Relaxed surfaces of SbTeSe4 (P2/m)

Miller indices refer to the conventional cell with roughly a = 6.7 Å, b = 3.9 Å, c = 6.5 Å, beta = 110.9°. A slab's termination, or an adsorbate's site, needn't be the most stable one. Unless it was free, the lattice is the bulk crystal's, which may come from another functional.

A (001) slab (3 Sb, 12 Se and 3 Te atoms), relaxed in PBEsol:
18
Lattice="3.8474 0 0 0 6.7391 0 0 0 29.7263" pbc="T T F"
Se 0 0.156 7.172
Se 1.924 3.494 7.179
Sb 0 2.381 8.847
Te 1.924 5.751 8.831
Se 1.924 1.24 10.52
Se 0 4.63 10.522
Se 0 2.509 13.179
Se 1.924 5.871 13.182
Te 1.924 1.375 14.863
Sb 0 4.745 14.863
Se 0 0.241 16.547
Se 1.924 3.618 16.544
Se 1.924 1.51 19.206
Se 0 4.859 19.204
Sb 0 0.369 20.879
Te 1.924 3.738 20.895
Se 1.924 5.995 22.547
Se 0 2.594 22.554

A (210) slab (10 Sb, 40 Se and 10 Te atoms), relaxed in PBEsol with the first 18 atoms held:
60
Lattice="10.2287 0 0 3.1259 12.5925 0 0 0 26.4345" pbc="T T F"
Se 2.251 3.17 11.928
Se 3.814 9.466 11.928
Sb 4.44 1.437 12.002
Sb 6.003 7.733 12.002
Se 8.192 6 12.076
Se 9.755 12.296 12.076
Se 5.914 3.53 13.139
Se 7.477 9.826 13.139
Te 8.107 1.796 13.217
Te 9.67 8.092 13.217
Se 0.071 0.062 13.296
Se 1.634 6.359 13.296
Sb 1.546 2.155 14.433
Se 9.585 3.889 14.359
Sb 3.109 8.452 14.433
Se 11.148 10.185 14.359
Se 3.735 0.422 14.506
Se 5.297 6.718 14.506
Se 5.176 10.494 7.445
Sb 3.176 12.089 7.418
Se 3.26 4.457 7.719
Se 1.752 6.245 8.006
Se 1.239 1.71 8.124
Se 3.099 8.268 8.223
Se 7.308 4.607 8.493
Te 5.302 6.182 8.492
Se 8.926 11.042 8.522
Te 6.792 12.512 8.496
Se 6.904 8.366 9.286
Se 4.978 2.222 9.399
Sb 7.172 0.53 9.574
Sb 8.825 6.629 9.603
Se 12.617 11.463 9.844
Se 8.804 2.781 10.742
Se 10.341 8.99 10.661
Te 0.678 1.112 10.812
Te 2.308 7.461 10.795
Se 4.549 5.568 10.908
Se 6.086 11.85 10.926
Se 3 4.321 15.526
Se 4.588 10.631 15.508
Te 5.241 2.427 15.639
Te 6.871 8.777 15.623
Se 8.974 7.108 15.692
Se 7.436 0.899 15.773
Se 8.286 11.019 16.591
Sb 8.952 3.26 16.832
Sb 10.606 9.359 16.86
Se 2.571 7.667 17.035
Se 0.645 1.522 17.149
Te 2.247 3.707 17.943
Se 10.47 5.282 17.941
Te 3.882 9.969 17.938
Se 11.977 11.439 17.913
Se 4.45 1.621 18.211
Se 6.309 8.178 18.311
Se 5.796 3.644 18.428
Se 4.289 5.432 18.716
Sb 7.498 10.392 19.017
Se 5.499 11.988 18.989

A (110) slab (5 Sb, 20 Se and 5 Te atoms), relaxed in PBEsol with the first 14 atoms held:
30
Lattice="6.4874 0 0 -2.4643 7.3583 0 0 0 30.6747" pbc="T T F"
Se 2.868 0.911 11.957
Se 1.636 4.585 11.953
Se 6.41 0.073 13.699
Se 5.178 3.747 13.696
Sb 4.023 1.323 14.466
Te 2.791 5.002 14.466
Se 1.636 2.573 15.233
Se 0.404 6.258 15.236
Se 5.178 1.735 16.976
Se 3.945 5.42 16.979
Te 2.791 2.991 17.746
Sb 1.559 6.67 17.746
Se 1.636 0.562 18.512
Se 0.404 4.246 18.516
Se 0.769 4.222 7.721
Sb 4.177 5.656 8.009
Te -0.577 1.994 8.11
Se 3.014 3.263 8.098
Se 1.916 6.856 8.537
Se -1.281 5.838 10.375
Se 0.062 2.088 10.614
Sb 4.036 3.348 11.231
Te 2.778 7.03 11.252
Se 3.771 3.446 20.32
Se 2.702 7.079 20.302
Sb 1.458 4.584 20.946
Te 2.434 0.998 21.106
Se 0.394 2.225 21.886
Se -0.92 5.972 22.251
Se 3.31 6.483 22.607

A (21-1) slab (10 Sb, 40 Se and 10 Te atoms), relaxed in PBEsol with the first 22 atoms held:
60
Lattice="8.3863 0 0 -2.694 14.8424 0 0 0 26.8575" pbc="T T F"
Se 1.813 0.237 11.534
Se 0.85 4.156 11.546
Se 0.466 7.659 11.534
Se -0.497 11.577 11.546
Sb 3.53 4.63 12.171
Sb 2.183 12.051 12.171
Se 6.594 1.602 12.808
Se 6.211 5.104 12.796
Se 5.247 9.023 12.808
Se 4.864 12.526 12.796
Te 0.893 2.077 13.429
Te -0.454 9.498 13.429
Se 3.578 2.552 14.049
Se 2.231 9.974 14.049
Se 2.615 6.471 14.062
Se 1.268 13.892 14.062
Sb 5.295 6.945 14.687
Sb 3.948 14.366 14.687
Se -0.027 3.917 15.324
Se -0.41 7.419 15.311
Se -1.374 11.338 15.324
Se -1.757 14.841 15.311
Sb -2.331 14.617 7.27
Se 1.619 4.347 7.442
Se 2.733 0.62 7.645
Se 0.362 11.7 7.633
Se 0.18 6.11 7.974
Te 2.714 12.31 8.431
Te 4.253 4.894 8.486
Se 7.541 1.581 8.761
Se 6.318 8.943 8.801
Se 5.777 12.736 9.061
Se 7.036 4.967 9.399
Sb 1.735 2.239 9.606
Sb 0.259 9.839 9.598
Se 4.52 2.843 10.033
Se 3.432 6.734 10.019
Se 3.262 10.387 10.013
Se 2.099 14.163 10.213
Te 6.268 7.263 10.886
Te 4.85 14.515 10.919
Te 2.628 4.481 15.938
Te 1.21 11.733 15.972
Se 5.38 4.834 16.645
Se 5.653 1.311 16.824
Se 4.217 8.609 16.845
Se 4.047 12.263 16.838
Sb 0.051 1.915 17.251
Sb -1.166 9.158 17.26
Se 0.442 14.029 17.459
Se 1.701 6.26 17.796
Se 2.631 2.573 18.096
Se 1.16 10.054 18.056
Te 4.765 6.686 18.427
Te 3.225 14.102 18.371
Se -1.088 12.887 18.884
Se 7.44 3.534 19.212
Se -1.27 7.296 19.224
Se -2.527 14.649 19.416
Sb 1.423 4.379 19.587

A (22-1) slab (7 Sb, 28 Se and 7 Te atoms), relaxed in PBEsol with the first 14 atoms held:
42
Lattice="7.76 0 0 -1.7322 12.1165 0 0 0 25.1137" pbc="T T F"
Te 1.995 6.467 10.892
Sb 5.875 6.467 10.892
Se 1.884 2.132 11.311
Se 5.758 2.134 11.314
Se 0.047 4.881 12.138
Se 3.932 4.878 12.135
Te -0.065 0.545 12.557
Sb 3.815 0.545 12.557
Se 1.966 8.329 12.979
Se 5.851 8.327 12.976
Se 0.14 11.073 13.8
Se 4.014 11.075 13.803
Sb 0.023 6.74 14.222
Te 3.903 6.74 14.222
Se 2.53 12.003 6.573
Te -0.398 7.347 7.452
Sb 3.714 6.421 7.611
Se 3.726 1.98 7.683
Se 1.462 10.277 7.817
Se -0.063 2.071 7.934
Se 6.053 5.21 7.997
Se 2.243 4.656 8.771
Te 5.886 0.701 9.075
Sb 1.802 0.467 9.205
Se 3.868 8.106 9.599
Se 0.063 8.292 9.777
Se 5.851 10.994 10.337
Se 2.071 11.041 10.409
Se 3.827 2.167 14.704
Se 0.047 2.214 14.777
Se 5.836 4.915 15.337
Se 2.03 5.102 15.515
Sb 5.828 0.624 15.909
Te 1.744 0.39 16.038
Se 3.655 8.551 16.343
Se -0.155 7.998 17.117
Se 5.961 11.136 17.18
Se 4.436 2.93 17.297
Se 2.172 11.227 17.431
Sb 2.184 6.786 17.503
Te 6.296 5.86 17.661
Se 3.368 1.204 18.541

A (21-1) slab (5 Sb, 20 Se and 5 Te atoms), relaxed in PBEsol with the first 12 atoms held:
30
Lattice="7.5424 0 0 1.4977 8.2515 0 0 0 26.2327" pbc="T T F"
Te 1.576 7.351 10.913
Se 3.605 1.578 11.546
Se 7.633 1.826 11.534
Sb 3.617 4.3 12.171
Se 7.144 6.774 12.808
Se 3.629 7.023 12.796
Te 5.658 1.25 13.429
Se 5.67 3.977 14.049
Se 1.643 3.728 14.062
Sb 1.655 6.45 14.687
Se 3.684 0.673 15.324
Se 0.169 0.921 15.311
Sb 0.348 0.274 7.306
Se 3.575 2.349 7.72
Se 7.579 2.749 7.78
Te 3.275 4.776 8.419
Se 7.314 7.705 8.697
Se 3.592 7.8 9.118
Sb 5.588 2.127 9.539
Se 5.428 4.93 9.817
Se 1.425 4.564 10.315
Te 3.699 3.354 15.929
Se 3.833 6.165 16.704
Se 7.407 5.611 16.892
Sb 5.795 0.516 17.177
Se 1.437 3.036 17.585
Se 5.298 2.896 18.083
Te 1.92 5.773 18.382
Se 2.492 1.262 18.807
Se 0.432 0.174 19.295

A (011) slab (5 Sb, 20 Se and 5 Te atoms), relaxed in PBEsol with the first 12 atoms held:
30
Lattice="6.7391 0 0 2.3723 7.1597 0 0 0 29.7856" pbc="T T F"
Te 3.37 3.101 12.007
Se 2.238 5.556 12.724
Se 1.126 1.682 12.911
Sb 6.739 4.135 13.629
Se 5.613 6.588 14.347
Se 4.501 2.714 14.535
Te 3.37 5.169 15.252
Se 6.605 0.464 15.969
Se 7.865 3.749 16.156
Sb 6.739 6.203 16.874
Se 3.241 1.496 17.592
Se 4.501 4.781 17.78
Sb 8.998 7.107 7.173
Se 5.693 2.316 7.711
Se 6.886 5.813 7.829
Te 3.407 0.955 8.715
Se 3.546 6.638 9.425
Se 2.256 3.47 9.496
Sb 6.807 2.087 10.385
Se 4.318 0.552 11.121
Se 5.625 4.469 11.068
Te 1.051 0.061 18.498
Se 6.699 2.64 19.359
Se 7.76 5.845 19.534
Sb 4.277 1.209 20.186
Se 4.489 6.918 21.028
Se 3.273 3.576 21.192
Te 1.071 2.368 21.654
Se 8.257 5.721 22.015
Se 5.32 0.731 22.719

A (310) slab (6 Sb, 24 Se and 6 Te atoms), relaxed in PBEsol with the first 14 atoms held:
36
Lattice="6.4874 0 0 -2.4643 13.1365 0 0 0 25.3078" pbc="T T F"
Se 2.868 0.51 10.82
Se 1.636 7.076 10.814
Sb 4.023 2.995 11.363
Te 2.791 9.563 11.363
Se 5.178 5.479 11.905
Se 3.945 12.051 11.911
Se 1.636 3.695 12.651
Se 0.404 10.266 12.657
Te 2.791 6.183 13.2
Sb 1.559 12.751 13.2
Se 5.178 2.099 13.743
Se 3.945 8.67 13.748
Se 1.636 0.315 14.488
Se 0.404 6.886 14.494
Se 4.067 0.775 7.223
Te 5.149 3.174 7.77
Sb 4.26 9.845 7.877
Se -1.397 12.236 8.059
Se 0.091 5.536 8.489
Se 2.913 3.995 8.817
Se 1.832 10.284 8.776
Te 2.788 12.934 9.351
Sb 4.326 6.382 9.562
Se 0.013 2.223 9.764
Se -1.203 8.975 10.168
Sb 1.546 9.346 15.074
Te 2.881 2.799 15.193
Se 3.833 5.333 15.738
Se 2.563 11.843 15.862
Se -0.926 10.052 16.297
Te 0.117 12.31 16.661
Sb 1.584 6.216 16.819
Se 6.227 1.201 17.074
Se 1.159 3.076 17.42
Se 2.66 8.455 17.375
Se 4.029 1.99 17.518
